Relaxed surfaces of ScAlO3 (Pnma)

Miller indices refer to the conventional cell with roughly a = 14.0 Å, b = 3.2 Å, c = 5.0 Å. A slab's termination, or an adsorbate's site, needn't be the most stable one. Unless it was free, the lattice is the bulk crystal's, which may come from another functional.

A (100) slab (4 Al, 12 O and 4 Sc atoms), relaxed in r2SCAN:
20
Lattice="3.2297 0 0 0 4.9846 0 0 0 27.3697" pbc="T T F"
O 0.807 0.365 7.497
Al 2.422 4.76 7.962
O 2.422 3.046 8.294
Sc 0.807 2.007 9.055
O 2.422 0.645 9.569
O 0.807 3.084 10.842
Sc 2.422 4.485 11.291
O 0.807 0.536 12.044
Al 0.807 2.217 12.526
O 2.422 2.978 12.897
O 0.807 2.007 14.473
Al 2.422 2.767 14.843
O 2.422 4.449 15.326
Sc 0.807 0.499 16.079
O 2.422 1.901 16.527
O 0.807 4.34 17.801
Sc 2.422 2.978 18.315
O 0.807 1.939 19.075
Al 0.807 0.225 19.408
O 2.422 4.619 19.872
